Relaxed structures from a DFT study of the midpoint of the slip by 1/3[1-100] on (0001) in a random hcp Ru0.917Pt0.083 alloy

They can include metastable forms and reference structures, such as a clean host or a free molecule. Learned potentials proposed many of the starting structures, and made any amorphous part.

The alloy (Pt6Ru66), relaxed in r2SCAN with the slip held at 50% of its length:
72
Lattice="8.1339 -4.6961 0 0 9.3923 0 -0.6778 -0.3913 12.9565" pbc="T T T"
Ru 0.704 0.423 1.21
Pt 7.448 2.732 1.207
Ru 6.081 5.111 1.25
Ru 2.07 7.432 1.245
Ru 4.751 -1.963 1.277
Ru 7.45 -1.953 1.26
Ru 3.423 0.345 1.254
Ru 6.087 0.358 1.261
Ru 4.715 2.745 1.254
Ru 2.008 2.797 1.26
Ru 0.684 5.062 1.255
Ru 3.39 5.093 1.26
Ru 4.764 1.164 3.345
Ru 3.383 3.552 3.344
Ru 7.444 -3.532 3.357
Ru 3.4 -1.195 3.361
Ru 6.108 -1.182 3.372
Pt 2.034 1.184 3.374
Ru 7.456 1.167 3.382
Ru 0.663 3.539 3.359
Ru 6.101 3.533 3.351
Ru 2.024 5.879 3.36
Ru 4.749 5.867 3.371
Ru 0.673 8.211 3.373
Ru 4.76 -1.969 5.478
Ru 7.462 -1.962 5.497
Ru 0.665 0.382 5.525
Ru 3.396 0.384 5.492
Ru 6.113 0.371 5.497
Pt 4.742 2.742 5.506
Ru 7.475 2.738 5.494
Ru 2.009 2.76 5.523
Ru 0.675 5.086 5.498
Ru 3.373 5.107 5.494
Ru 6.113 5.096 5.498
Ru 2.015 7.432 5.473
Pt 3.379 -1.176 7.625
Ru 6.143 -1.175 7.631
Ru 4.756 5.837 7.627
Ru 7.457 -3.526 7.655
Ru 2.022 1.195 7.655
Ru 4.758 1.179 7.681
Ru 7.456 1.172 7.653
Ru 0.678 3.529 7.654
Ru 3.372 3.53 7.68
Ru 6.109 3.528 7.674
Ru 2.018 5.865 7.659
Ru 0.651 8.213 7.662
Pt 4.753 -1.966 9.806
Ru 7.487 -1.958 9.795
Ru 0.669 0.381 9.773
Ru 3.392 0.405 9.802
Ru 6.115 0.395 9.78
Ru 4.742 2.745 9.786
Ru 7.456 2.735 9.781
Ru 2.026 2.752 9.774
Ru 0.673 5.085 9.782
Ru 3.38 5.076 9.783
Ru 6.105 5.078 9.793
Ru 2.009 7.443 9.827
Ru 7.421 -3.533 11.9
Ru 6.124 -1.166 11.923
Pt 2.039 1.186 11.946
Ru 4.784 1.186 11.889
Ru 7.465 1.16 11.855
Ru 6.093 3.538 11.866
Ru 0.674 3.553 11.907
Ru 3.405 3.557 11.893
Ru 4.747 5.832 11.919
Ru 2.022 5.865 11.886
Ru 0.639 8.178 11.91
Ru 3.391 -1.174 11.958

The alloy (Pt6Ru66), relaxed in r2SCAN with the slip held at 50% of its length:
72
Lattice="8.1339 -4.6961 0 0 9.3923 0 0 -0.7827 12.9568" pbc="T T T"
Ru 6.759 -3.883 1.077
Ru 2.737 -1.567 1.079
Ru 5.423 -1.572 1.068
Ru 8.13 -1.564 1.052
Ru 6.778 0.743 1.083
Ru 1.323 0.811 1.076
Ru 4.113 0.782 1.082
Ru 2.713 3.132 1.102
Ru 5.401 3.139 1.069
Pt 8.131 3.143 1.106
Ru 1.366 5.448 1.095
Ru 4.072 5.481 1.083
Ru 4.044 3.19 3.347
Ru 8.108 -3.911 3.38
Ru 4.092 -1.598 3.387
Ru 6.775 -1.571 3.384
Pt 2.708 0.765 3.355
Ru 5.447 0.774 3.353
Ru 6.799 3.129 3.38
Ru 1.346 3.171 3.372
Ru 0.003 5.471 3.414
Ru 2.707 5.498 3.408
Ru 5.431 5.482 3.41
Ru 1.34 7.787 3.416
Ru 5.434 -2.35 5.482
Ru 1.339 -0.004 5.522
Ru 4.076 -0.008 5.489
Ru 6.787 -0.018 5.502
Ru 0.012 2.344 5.485
Ru 2.693 2.363 5.506
Pt 5.413 2.352 5.488
Ru 1.353 4.694 5.501
Ru 4.052 4.709 5.503
Ru 6.791 4.699 5.495
Ru 0.008 7.039 5.51
Ru 2.706 7.045 5.481
Ru 8.129 -3.912 7.636
Pt 4.056 -1.566 7.626
Ru 6.821 -1.567 7.608
Ru 2.699 0.804 7.626
Ru 1.359 3.136 7.627
Ru 5.438 5.448 7.604
Ru 0.001 5.474 7.622
Ru 2.694 5.471 7.642
Ru 1.329 7.82 7.636
Ru 5.439 0.79 7.673
Ru 4.052 3.138 7.656
Ru 6.782 3.135 7.657
Pt 5.438 -2.361 9.8
Ru 1.346 -0.008 9.754
Ru 4.075 0.027 9.784
Ru 6.798 0.011 9.79
Ru 8.133 2.342 9.792
Ru 0.029 2.352 9.791
Ru 2.708 2.365 9.765
Ru 5.422 2.355 9.786
Ru 1.347 4.696 9.791
Ru 4.051 4.68 9.793
Ru 6.785 4.675 9.79
Ru 2.676 7.037 9.818
Ru 8.116 -3.918 11.915
Ru 6.788 -1.563 11.939
Pt 2.709 0.788 11.913
Ru 5.452 0.787 11.934
Ru 4.068 3.148 11.926
Ru 6.766 3.134 11.902
Ru 1.358 3.152 11.925
Ru 0.007 5.466 11.908
Ru 2.705 5.478 11.94
Ru 5.415 5.464 11.945
Ru 1.348 7.819 11.906
Ru 4.074 -1.574 11.952

The alloy (Pt6Ru66), relaxed in r2SCAN with the slip held at 50% of its length:
72
Lattice="8.1339 -4.6961 0 0 9.3923 0 0.6778 -0.3913 12.9567" pbc="T T T"
Ru 6.763 -3.906 1.1
Ru 2.726 -1.557 1.111
Ru 5.431 -1.575 1.102
Ru 8.14 -1.559 1.092
Ru 1.353 0.787 1.105
Ru 4.078 0.768 1.109
Ru 6.782 0.772 1.101
Ru 5.399 3.137 1.09
Pt 8.134 3.126 1.107
Ru 2.714 3.15 1.112
Ru 1.359 5.472 1.103
Ru 4.068 5.479 1.099
Ru 8.091 -3.118 3.196
Ru 4.103 -0.822 3.215
Ru 6.793 -0.778 3.195
Ru 5.44 1.547 3.19
Ru 8.129 1.529 3.242
Ru 1.339 3.943 3.209
Ru 6.762 3.942 3.207
Ru 4.076 3.95 3.212
Ru 5.423 6.247 3.197
Ru 2.721 6.264 3.203
Ru 1.358 -0.785 3.258
Pt 2.699 1.571 3.262
Ru 7.486 -4.288 5.52
Ru 6.107 -1.963 5.481
Ru 4.735 0.4 5.456
Ru 7.487 0.366 5.53
Ru 0.685 2.732 5.536
Pt 6.108 2.728 5.493
Ru 3.366 2.766 5.545
Ru 2.034 5.09 5.537
Ru 4.721 5.108 5.523
Ru 0.699 7.434 5.538
Ru 3.349 7.418 5.489
Ru 2.022 0.376 5.559
Pt 4.732 -1.17 7.603
Ru 7.484 -1.186 7.612
Ru 0.676 1.173 7.64
Ru 3.388 1.196 7.631
Ru 2.032 3.53 7.631
Ru 4.738 3.528 7.647
Ru 6.116 5.846 7.595
Ru 0.679 5.871 7.639
Ru 3.377 5.867 7.642
Ru 2.013 8.209 7.637
Ru 6.105 1.174 7.653
Ru 7.459 3.526 7.655
Ru 2.026 0.387 9.738
Ru 3.387 2.759 9.742
Pt 6.116 -1.97 9.792
Ru 4.749 0.417 9.765
Ru 7.471 0.397 9.762
Ru 0.704 2.741 9.773
Ru 6.101 2.743 9.773
Ru 2.03 5.086 9.763
Ru 4.733 5.07 9.762
Ru 7.461 5.066 9.769
Ru 0.672 7.435 9.768
Ru 3.359 7.434 9.8
Ru 4.754 -1.186 11.944
Ru 0.657 1.171 11.924
Pt 3.386 1.181 11.914
Ru 6.126 1.173 11.926
Ru 2.031 3.547 11.928
Ru 4.749 3.546 11.926
Ru 7.441 3.525 11.899
Ru 0.681 5.856 11.898
Ru 3.389 5.87 11.934
Ru 6.096 5.854 11.945
Ru 2.024 8.204 11.898
Ru 7.47 -1.167 11.954

The alloy (Pt6Ru66), relaxed in r2SCAN with the slip held at 50% of its length:
72
Lattice="8.1339 -4.6961 0 0 9.3923 0 -0.6778 0.3913 12.9572" pbc="T T T"
Ru 6.764 -3.895 1.104
Ru 2.73 -1.563 1.099
Ru 5.428 -1.575 1.111
Ru 1.346 0.793 1.103
Ru 4.089 0.769 1.089
Ru 6.78 0.76 1.094
Ru 0 3.132 1.105
Ru 5.403 3.135 1.101
Ru 2.71 3.163 1.107
Ru 1.364 5.466 1.102
Ru 4.068 5.48 1.099
Pt -0.004 7.822 1.093
Ru 4.085 -0.798 3.221
Ru 6.78 -0.792 3.231
Ru -0.015 1.563 3.247
Ru 5.444 1.555 3.214
Ru 1.342 3.929 3.238
Ru 4.063 3.939 3.217
Ru 6.778 3.933 3.237
Ru 2.708 6.258 3.228
Ru 5.417 6.258 3.247
Pt 2.714 1.577 3.253
Ru -0.003 6.252 3.251
Ru 1.353 8.601 3.254
Ru 5.421 -1.556 5.344
Ru 6.787 0.741 5.333
Ru 4.098 0.754 5.339
Ru -0.003 3.134 5.332
Ru 1.343 5.48 5.333
Ru 0.04 7.831 5.344
Ru 2.721 7.815 5.298
Ru 6.782 -3.888 5.354
Ru 1.32 0.753 5.391
Pt 5.438 3.122 5.378
Ru 2.681 3.176 5.389
Ru 4.037 5.501 5.352
Pt 3.361 -0.39 7.602
Ru 6.166 -0.372 7.619
Ru 4.768 6.588 7.61
Ru 7.467 -2.747 7.678
Ru 2.025 1.984 7.661
Ru 4.743 1.982 7.696
Ru 7.453 1.953 7.651
Ru 0.684 4.304 7.663
Ru 3.388 4.305 7.655
Ru 6.1 4.311 7.694
Ru 2.005 6.644 7.653
Ru 0.638 9.002 7.667
Ru 2.034 3.535 9.749
Pt 4.764 -1.189 9.776
Ru 7.478 -1.171 9.773
Ru 0.677 1.169 9.759
Ru 3.39 1.194 9.768
Ru 6.108 1.172 9.754
Ru 4.743 3.531 9.784
Ru 7.448 3.515 9.77
Ru 0.673 5.871 9.756
Ru 3.382 5.87 9.751
Ru 6.103 5.855 9.762
Ru 2.007 8.214 9.791
Ru 7.436 -2.743 11.899
Ru 3.398 -0.406 11.929
Ru 6.114 -0.39 11.93
Ru 7.455 1.94 11.872
Pt 2.033 1.967 11.916
Ru 4.773 1.956 11.904
Ru 0.672 4.33 11.899
Ru 3.396 4.337 11.891
Ru 6.088 4.31 11.885
Ru 4.741 6.639 11.932
Ru 2.031 6.651 11.902
Ru 0.667 8.984 11.878

The alloy (Pt6Ru66), relaxed in r2SCAN with the slip held at 50% of its length:
72
Lattice="8.1339 -4.6961 0 0 9.3923 0 0 0.7827 12.9549" pbc="T T T"
Ru 5.427 -1.577 1.084
Ru 1.343 0.794 1.084
Ru 4.089 0.769 1.077
Ru 6.78 0.76 1.082
Ru 0.001 3.134 1.077
Ru 5.403 3.134 1.075
Pt 8.132 3.126 1.088
Ru 2.706 3.159 1.086
Ru 1.367 5.466 1.076
Ru 4.073 5.484 1.078
Ru 6.76 5.498 1.077
Ru 2.732 7.827 1.081
Ru 8.113 -3.131 3.237
Ru 4.082 -0.801 3.234
Ru 6.786 -0.79 3.23
Pt 2.717 1.567 3.233
Ru 5.447 1.551 3.205
Ru 1.342 3.935 3.239
Ru 4.063 3.948 3.213
Ru 6.775 3.929 3.234
Ru 2.707 6.268 3.226
Ru 5.423 6.263 3.246
Ru 8.129 1.549 3.27
Ru 1.35 8.594 3.26
Ru 5.436 -1.573 5.348
Ru 2.702 7.828 5.35
Ru 1.35 0.775 5.395
Ru 4.076 0.772 5.371
Ru 6.78 0.758 5.381
Ru 0.004 3.127 5.366
Ru 2.697 3.145 5.394
Pt 5.42 3.133 5.372
Ru 1.354 5.477 5.363
Ru 4.054 5.499 5.366
Ru 6.784 5.489 5.369
Ru 0.008 7.825 5.378
Pt 4.056 -0.812 7.498
Ru 6.824 -0.804 7.459
Ru 0.001 1.566 7.48
Ru 2.697 1.589 7.483
Ru 5.437 1.601 7.533
Ru 1.353 3.923 7.463
Ru 4.03 3.945 7.504
Ru 6.811 3.925 7.509
Ru 0.007 6.245 7.473
Ru 2.684 6.245 7.462
Ru 5.448 6.239 7.47
Ru 1.318 8.598 7.489
Ru 6.784 -3.162 9.786
Ru 2.67 -0.771 9.822
Pt 5.441 -0.771 9.774
Ru 1.323 1.555 9.757
Ru 4.082 1.582 9.756
Ru 6.802 1.584 9.801
Ru 0.034 3.926 9.802
Ru 2.707 3.919 9.759
Ru 5.431 3.909 9.809
Ru 8.128 3.907 9.795
Ru 4.047 6.225 9.776
Ru 1.359 6.269 9.798
Ru 5.417 -2.36 11.911
Ru 8.112 -2.349 11.899
Ru 1.345 -0.008 11.88
Ru 4.076 -0.008 11.925
Ru 6.791 0 11.917
Ru 5.439 2.343 11.908
Pt 2.711 2.351 11.897
Ru 1.354 4.714 11.904
Ru 4.065 4.718 11.895
Ru 6.771 4.698 11.886
Ru 0.005 7.037 11.887
Ru 2.718 7.047 11.894

The alloy (Pt6Ru66), relaxed in r2SCAN with the slip held at 50% of its length:
72
Lattice="8.1339 -4.6961 0 0 9.3923 0 0.6778 0.3913 12.9573" pbc="T T T"
Ru 5.427 -1.57 1.095
Ru 8.136 -1.563 1.068
Ru 1.356 0.795 1.073
Ru 4.08 0.77 1.076
Ru 6.785 0.759 1.08
Ru 5.405 3.13 1.082
Pt 8.124 3.121 1.077
Ru 2.701 3.155 1.075
Ru 1.363 5.471 1.071
Ru 4.072 5.489 1.085
Ru 6.773 5.486 1.079
Ru 2.724 7.837 1.069
Ru 8.117 -3.13 3.215
Ru 4.079 -0.806 3.218
Ru 6.786 -0.792 3.204
Ru 5.447 1.549 3.194
Ru 8.134 1.548 3.245
Pt 2.711 1.575 3.225
Ru 1.342 3.938 3.211
Ru 4.06 3.947 3.189
Ru 6.773 3.929 3.214
Ru 2.707 6.269 3.204
Ru 5.428 6.258 3.216
Ru 1.349 8.599 3.235
Ru 2.698 7.823 5.329
Ru 5.438 -1.576 5.35
Ru 8.14 -1.565 5.365
Ru 1.338 0.776 5.402
Ru 4.077 0.768 5.353
Ru 6.79 0.761 5.378
Pt 5.421 3.127 5.366
Ru 8.151 3.132 5.372
Ru 2.686 3.154 5.395
Ru 1.355 5.475 5.373
Ru 4.051 5.495 5.371
Ru 6.786 5.493 5.374
Ru 8.126 -3.125 7.516
Pt 4.063 -0.788 7.493
Ru 6.812 -0.785 7.489
Ru 2.7 1.578 7.491
Ru 5.435 1.567 7.543
Ru 8.137 1.569 7.502
Ru 1.349 3.92 7.503
Ru 4.062 3.916 7.523
Ru 6.781 3.915 7.537
Ru 5.432 6.238 7.481
Ru 2.697 6.257 7.493
Ru 1.338 8.607 7.504
Ru 8.18 -1.555 9.63
Ru 1.349 0.79 9.607
Ru 4.042 0.81 9.613
Ru 6.806 0.813 9.622
Ru 2.7 3.136 9.577
Ru 5.427 3.13 9.629
Ru 8.142 3.135 9.605
Ru 4.039 5.441 9.603
Ru 6.791 5.447 9.625
Ru 1.355 5.491 9.595
Ru 2.68 7.827 9.641
Pt 5.432 -1.598 9.672
Ru 2.002 -0.412 11.886
Ru 7.447 -0.394 11.934
Ru 0.649 1.946 11.928
Ru 6.137 1.938 11.94
Pt 3.412 1.972 11.884
Ru 2.023 4.335 11.913
Ru 7.417 4.323 11.906
Ru 4.753 4.353 11.939
Ru 0.683 6.613 11.898
Ru 3.4 6.647 11.938
Ru 6.115 -2.742 11.963
Ru 4.768 -0.398 11.954

The alloy (Pt6Ru66), relaxed in r2SCAN with the slip held at 50% of its length:
72
Lattice="8.1334 -4.6958 0 0 9.3916 0 -0.6778 -0.3913 12.961" pbc="T T T"
Pt 0.656 0.382 1.183
Ru 3.436 0.378 1.239
Ru 2.057 2.817 1.208
Ru 0.68 5.083 1.249
Ru 4.737 -1.971 1.28
Ru 7.42 -1.947 1.251
Ru 6.108 0.396 1.253
Ru 4.761 2.745 1.276
Ru 7.441 2.715 1.261
Ru 3.402 5.099 1.265
Ru 6.07 5.08 1.271
Ru 2.039 7.403 1.263
Ru 6.1 -1.178 3.343
Ru 4.759 1.176 3.341
Ru 7.46 1.177 3.339
Ru 7.439 -3.524 3.385
Ru 3.387 -1.181 3.372
Pt 2.04 1.189 3.37
Ru 0.668 3.529 3.352
Ru 3.39 3.547 3.364
Ru 6.105 3.52 3.376
Ru 2.034 5.867 3.365
Ru 4.743 5.864 3.363
Ru 0.671 8.197 3.384
Ru 4.733 -1.963 5.465
Ru 7.459 -1.971 5.499
Ru 0.672 0.38 5.531
Ru 3.377 0.389 5.53
Pt 6.103 0.395 5.509
Ru 2.032 2.749 5.525
Ru 7.472 2.75 5.497
Ru 4.737 2.759 5.493
Ru 0.694 5.089 5.487
Ru 3.38 5.087 5.483
Ru 6.113 5.084 5.479
Ru 2.032 7.429 5.498
Ru 2.03 1.166 7.64
Ru 0.668 3.53 7.621
Ru 3.386 3.52 7.632
Pt 4.746 5.866 7.644
Ru 7.477 -3.533 7.663
Ru 3.384 -1.159 7.653
Ru 6.11 -1.17 7.68
Ru 4.737 1.182 7.681
Ru 7.464 1.181 7.684
Ru 6.113 3.501 7.651
Ru 2.011 5.87 7.659
Ru 0.674 8.208 7.657
Ru 4.756 -1.961 9.788
Ru 7.444 -1.949 9.782
Ru 0.683 0.368 9.793
Ru 3.39 0.395 9.775
Ru 6.098 0.398 9.79
Pt 2.025 2.737 9.796
Ru 7.458 2.736 9.794
Ru 4.759 2.751 9.791
Ru 0.666 5.093 9.788
Ru 3.394 5.101 9.834
Ru 6.103 5.082 9.807
Ru 2.029 7.425 9.771
Ru 7.45 -3.507 11.855
Pt 3.407 -1.165 11.932
Ru 6.129 -1.175 11.889
Ru 4.77 1.204 11.893
Ru 7.45 1.174 11.895
Ru 0.635 3.548 11.923
Ru 3.388 3.528 11.938
Ru 6.094 3.525 11.888
Ru 2.003 5.848 11.91
Ru 4.78 5.846 11.912
Ru 0.661 8.187 11.874
Ru 2.021 1.156 11.961

The alloy (Pt6Ru66), relaxed in r2SCAN with the slip held at 50% of its length:
72
Lattice="8.1334 -4.6958 0 0 9.3916 0 0 -0.7826 12.9566" pbc="T T T"
Ru 6.784 0.788 1.045
Ru 6.745 -3.916 1.075
Ru 5.458 -1.573 1.122
Ru 8.108 -1.536 1.074
Pt 1.34 0.804 1.087
Ru 4.118 0.811 1.086
Ru 5.423 3.138 1.074
Ru 8.121 3.097 1.091
Ru 2.735 3.165 1.086
Ru 1.34 5.467 1.067
Ru 4.078 5.47 1.06
Ru 2.689 7.769 1.129
Ru 5.43 0.796 3.35
Ru 8.094 -3.929 3.411
Ru 4.079 -1.591 3.409
Ru 6.774 -1.576 3.372
Pt 2.718 0.759 3.373
Ru 6.778 3.139 3.402
Ru 1.346 3.162 3.388
Ru 4.077 3.165 3.384
Ru 0.022 5.489 3.353
Ru 2.717 5.485 3.387
Ru 5.423 5.478 3.392
Ru 1.339 7.806 3.395
Ru 5.418 -2.36 5.483
Ru 1.345 -0.012 5.524
Ru 4.067 0.003 5.513
Pt 6.784 0.008 5.504
Ru 0.009 2.327 5.498
Ru 2.71 2.355 5.507
Ru 5.413 2.359 5.494
Ru 1.363 4.703 5.488
Ru 4.061 4.701 5.478
Ru 6.783 4.697 5.48
Ru 0.013 7.049 5.498
Ru 2.707 7.042 5.508
Ru 4.058 -1.551 7.635
Ru 0.023 0.775 7.644
Ru 2.709 0.774 7.614
Ru 1.348 3.138 7.601
Ru 4.061 3.128 7.603
Ru 6.793 3.112 7.626
Ru 2.688 5.474 7.631
Pt 5.423 5.471 7.643
Ru 1.347 7.823 7.63
Ru 6.794 -1.56 7.66
Ru 5.415 0.788 7.663
Ru 0.008 5.486 7.662
Ru 5.428 -2.341 9.79
Ru 8.113 -2.346 9.785
Ru 1.35 -0.023 9.798
Ru 4.076 -0.007 9.757
Ru 6.78 0.006 9.796
Pt 2.708 2.354 9.778
Ru 5.445 2.357 9.785
Ru 1.342 4.706 9.795
Ru 4.07 4.707 9.827
Ru 6.789 4.685 9.811
Ru 0.006 7.042 9.792
Ru 2.698 7.035 9.76
Ru 8.12 -3.909 11.907
Pt 4.056 -1.573 11.94
Ru 6.786 -1.565 11.919
Ru 2.715 0.802 11.925
Ru 5.432 0.804 11.919
Ru 8.132 0.786 11.923
Ru 1.348 3.129 11.942
Ru 4.073 3.13 11.94
Ru 6.787 3.127 11.928
Ru 2.698 5.467 11.929
Ru 5.435 5.473 11.934
Ru 1.342 7.804 11.911

The alloy (Pt6Ru66), relaxed in r2SCAN with the slip held at 50% of its length:
72
Lattice="8.1334 -4.6958 0 0 9.3916 0 0.6778 -0.3913 12.9593" pbc="T T T"
Ru 5.431 -1.574 1.121
Ru 8.125 -1.554 1.1
Pt 1.35 0.774 1.087
Ru 4.099 0.786 1.114
Ru 6.776 0.788 1.085
Ru 5.421 3.13 1.109
Ru 8.122 3.118 1.106
Ru 2.717 3.155 1.097
Ru 1.353 5.482 1.102
Ru 4.069 5.48 1.096
Ru 6.764 5.475 1.089
Ru 2.711 7.815 1.133
Ru 8.092 -3.122 3.23
Ru 4.103 -0.815 3.23
Ru 6.773 -0.794 3.178
Ru 5.462 1.561 3.22
Ru 8.131 1.578 3.172
Ru 6.773 3.912 3.207
Ru 1.338 3.952 3.21
Ru 4.083 3.955 3.22
Ru 2.712 6.26 3.204
Ru 5.424 6.252 3.184
Ru 1.327 8.553 3.246
Pt 2.712 1.587 3.283
Ru 7.473 -4.311 5.499
Ru 6.092 -1.955 5.464
Ru 4.703 0.402 5.517
Pt 7.465 0.388 5.484
Ru 0.696 2.713 5.539
Ru 6.081 2.762 5.521
Ru 2.065 5.092 5.535
Ru 4.724 5.076 5.507
Ru 3.374 7.433 5.536
Ru 0.705 7.456 5.522
Ru 2.029 0.371 5.566
Ru 3.398 2.749 5.551
Pt 6.101 -3.521 7.629
Ru 4.745 -1.16 7.617
Ru 7.459 -1.169 7.643
Ru 0.693 1.163 7.643
Ru 3.387 1.168 7.624
Ru 6.092 1.177 7.649
Ru 2.029 3.53 7.616
Ru 4.745 3.525 7.612
Ru 7.472 3.5 7.628
Ru 3.376 5.868 7.641
Ru 2.023 8.209 7.637
Ru 0.679 5.875 7.658
Ru 4.758 0.387 9.737
Ru 3.381 7.432 9.737
Ru 6.112 -1.951 9.772
Ru 2.026 0.371 9.772
Ru 7.456 0.396 9.767
Ru 0.658 2.743 9.766
Pt 3.389 2.746 9.774
Ru 6.122 2.741 9.767
Ru 2.016 5.102 9.771
Ru 4.747 5.102 9.802
Ru 7.465 5.073 9.79
Ru 0.674 7.425 9.769
Pt 4.739 -1.176 11.919
Ru 7.479 -1.169 11.926
Ru 0.665 1.18 11.89
Ru 3.395 1.189 11.932
Ru 6.112 1.191 11.93
Ru 2.019 3.527 11.948
Ru 7.454 3.518 11.928
Ru 0.673 5.87 11.932
Ru 3.375 5.857 11.933
Ru 6.112 5.853 11.926
Ru 2.014 8.192 11.892
Ru 4.751 3.529 11.951

The alloy (Pt6Ru66), relaxed in r2SCAN with the slip held at 50% of its length:
72
Lattice="8.1334 -4.6958 0 0 9.3916 0 -0.6778 0.3913 12.958" pbc="T T T"
Ru 5.434 -1.573 1.122
Pt 1.344 0.768 1.069
Ru 4.107 0.795 1.1
Ru 6.778 0.788 1.093
Ru -0.014 3.144 1.103
Ru 5.428 3.133 1.102
Ru 2.72 3.166 1.081
Ru 1.349 5.484 1.105
Ru 4.072 5.483 1.1
Ru 6.756 5.476 1.108
Ru -0.013 7.804 1.106
Ru 2.711 7.799 1.134
Ru 5.424 -3.131 3.223
Ru 4.082 -0.784 3.248
Ru 6.774 -0.786 3.221
Ru 5.438 1.573 3.219
Ru 1.344 3.933 3.231
Ru 4.072 3.93 3.237
Ru 6.776 3.911 3.245
Ru 0.005 6.266 3.216
Ru 2.716 6.253 3.231
Ru -0.02 1.556 3.255
Pt 2.708 1.574 3.258
Ru 1.344 8.585 3.267
Ru 6.777 -3.898 5.34
Ru 5.431 -1.586 5.314
Ru -0.005 3.097 5.331
Ru 5.404 3.15 5.344
Ru 1.389 5.493 5.329
Ru 4.073 5.465 5.317
Ru 2.716 7.803 5.341
Ru 1.328 0.752 5.386
Ru 4.042 0.793 5.398
Pt 6.795 0.773 5.383
Ru 2.704 3.181 5.373
Ru 0.019 7.847 5.361
Ru 2.037 1.924 7.627
Ru 0.67 4.304 7.621
Ru 3.398 4.31 7.609
Ru 6.131 4.275 7.644
Pt 4.731 6.657 7.622
Ru 7.482 -2.746 7.654
Ru 3.38 -0.372 7.66
Ru 6.096 -0.368 7.691
Ru 4.759 1.952 7.67
Ru 7.45 1.96 7.704
Ru 1.985 6.662 7.673
Ru 0.68 8.997 7.671
Ru 3.4 1.169 9.746
Ru 4.752 -1.171 9.76
Ru 7.441 -1.174 9.759
Ru 0.678 1.162 9.768
Ru 6.101 1.178 9.785
Pt 2.034 3.528 9.759
Ru 4.763 3.538 9.756
Ru 7.45 3.515 9.769
Ru 0.659 5.873 9.776
Ru 3.39 5.877 9.794
Ru 6.109 5.86 9.78
Ru 2.027 8.212 9.759
Ru 7.44 -2.735 11.869
Pt 3.385 -0.397 11.918
Ru 6.121 -0.394 11.907
Ru 2.041 1.975 11.91
Ru 4.758 1.981 11.891
Ru 7.455 1.958 11.902
Ru 0.659 4.309 11.937
Ru 3.401 4.316 11.925
Ru 6.102 4.306 11.906
Ru 2.015 6.633 11.905
Ru 4.759 6.635 11.897
Ru 0.655 8.975 11.873

The alloy (Pt6Ru66), relaxed in r2SCAN with the slip held at 50% of its length:
72
Lattice="8.1334 -4.6958 0 0 9.3916 0 0 0.7826 12.9585" pbc="T T T"
Ru 5.436 -1.571 1.1
Ru 8.119 -1.548 1.09
Pt 1.347 0.776 1.064
Ru 4.099 0.79 1.082
Ru 6.779 0.787 1.067
Ru 5.426 3.134 1.086
Ru 8.121 3.11 1.074
Ru 2.72 3.164 1.062
Ru 1.354 5.48 1.082
Ru 4.067 5.48 1.077
Ru 6.761 5.477 1.078
Ru 2.711 7.797 1.116
Ru 4.082 -0.798 3.24
Ru 6.773 -0.793 3.213
Ru 5.439 1.574 3.205
Ru 1.341 3.934 3.246
Ru 4.075 3.945 3.231
Ru 6.779 3.917 3.239
Ru 0.01 6.265 3.211
Ru 2.71 6.256 3.238
Ru 5.419 6.259 3.236
Ru 8.105 -3.131 3.251
Pt 2.718 1.57 3.253
Ru 1.344 8.579 3.264
Ru 5.417 -1.576 5.354
Ru 8.125 -1.584 5.376
Ru 1.349 0.776 5.395
Ru 4.061 0.782 5.401
Pt 6.784 0.788 5.369
Ru 2.71 3.137 5.378
Ru 5.418 3.146 5.362
Ru 1.37 5.486 5.373
Ru 4.059 5.484 5.355
Ru 6.784 5.481 5.35
Ru 0.012 7.829 5.368
Ru 2.717 7.819 5.384
Ru 1.353 3.895 7.441
Ru 4.057 3.885 7.443
Ru 4.063 -0.751 7.494
Ru 6.782 -0.755 7.528
Ru 0.028 1.557 7.487
Ru 2.707 1.576 7.479
Ru 5.395 1.595 7.496
Ru 6.804 3.89 7.459
Pt 5.419 6.234 7.52
Ru 0.038 6.264 7.504
Ru 2.681 6.255 7.492
Ru 1.341 8.606 7.489
Ru 4.08 1.531 9.734
Ru 6.785 -3.125 9.823
Ru 2.668 -0.813 9.763
Ru 5.459 -0.802 9.771
Ru 8.105 -0.78 9.792
Ru 1.347 1.538 9.788
Ru 6.794 1.572 9.798
Pt 2.715 3.947 9.754
Ru 5.448 3.919 9.786
Ru 8.131 3.916 9.807
Ru 1.323 6.284 9.807
Ru 4.081 6.292 9.837
Ru 5.435 -2.353 11.915
Ru 8.132 -2.339 11.871
Ru 1.342 -0.02 11.88
Pt 4.063 -0.011 11.903
Ru 6.788 -0.001 11.901
Ru 8.129 2.347 11.907
Ru 2.719 2.36 11.898
Ru 5.427 2.368 11.886
Ru 1.34 4.7 11.931
Ru 4.08 4.701 11.92
Ru 6.772 4.693 11.906
Ru 2.695 7.029 11.911
